Relaxed structures: MnBr2

In MnBr2, every Mn atom was replaced by Cr or Fe. Each began in the structure of MnBr2, and the atoms and the lattice relaxed within its symmetry.

MnBr2 (C2/m), spin-polarized, relaxed in rVV10 (our DFT code):
{"group": "C2/m", "cell": {"a": 6.703, "b": 3.868, "c": 6.173, "beta": 90.22}, "sites": [["Br", "4i", 0.1664, 0.5, 0.2474], ["Mn", "2a", 0, 0, 0]]}

MnBr2 (C2/m), spin-polarized, relaxed in LDA (CP2K):
{"group": "C2/m", "cell": {"a": 6.513, "b": 3.756, "c": 5.995, "beta": 90.2}, "sites": [["Br", "4i", 0.1663, 0.5, 0.2476], ["Mn", "2a", 0, 0, 0]]}

CrBr2 (C2/m), spin-polarized, relaxed in rVV10 (our DFT code):
{"group": "C2/m", "cell": {"a": 7.13, "b": 3.663, "c": 6.187, "beta": 95.61}, "sites": [["Br", "4i", 0.1468, 0.5, 0.2492], ["Cr", "2a", 0, 0, 0]]}

CrBr2 (C2/m), spin-polarized, relaxed in r2SCAN+rVV10 (our DFT code):
{"group": "C2/m", "cell": {"a": 7.04, "b": 3.635, "c": 6.233, "beta": 94.99}, "sites": [["Br", "4i", 0.1481, 0.5, 0.2437], ["Cr", "2a", 0, 0, 0]]}

CrBr2 (C2/m), spin-polarized, relaxed in LDA (CP2K):
{"group": "C2/m", "cell": {"a": 6.668, "b": 3.585, "c": 6.068, "beta": 94.45}, "sites": [["Br", "4i", 0.1546, 0.5, 0.246], ["Cr", "2a", 0, 0, 0]]}

FeBr2 (C2/m), spin-polarized, not the ground state, relaxed in rVV10 (our DFT code):
{"group": "C2/m", "cell": {"a": 6.642, "b": 3.715, "c": 6.106, "beta": 90.46}, "sites": [["Br", "4i", 0.1667, 0.5, 0.756], ["Fe", "2a", 0, 0, 0]]}

FeBr2 (C2/m), spin-polarized, not the ground state, relaxed in r2SCAN+rVV10 (our DFT code):
{"group": "C2/m", "cell": {"a": 6.57, "b": 3.692, "c": 6.189, "beta": 90.01}, "sites": [["Br", "4i", 0.1664, 0.5, 0.7609], ["Fe", "2a", 0, 0, 0]]}

FeBr2 (C2/m), held on the lattice of MnBr2, spin-polarized, relaxed in rVV10 (our DFT code):
{"group": "C2/m", "cell": {"a": 6.703, "b": 3.868, "c": 6.173, "beta": 90.22}, "sites": [["Br", "4i", 0.1683, 0.5, 0.2366], ["Fe", "2a", 0, 0, 0]]}

FeBr2 (C2/m), held on the lattice of MnBr2, spin-polarized, relaxed in r2SCAN+rVV10 (our DFT code):
{"group": "C2/m", "cell": {"a": 6.639, "b": 3.832, "c": 6.24, "beta": 90.15}, "sites": [["Br", "4i", 0.1665, 0.5, 0.2321], ["Fe", "2a", 0, 0, 0]]}
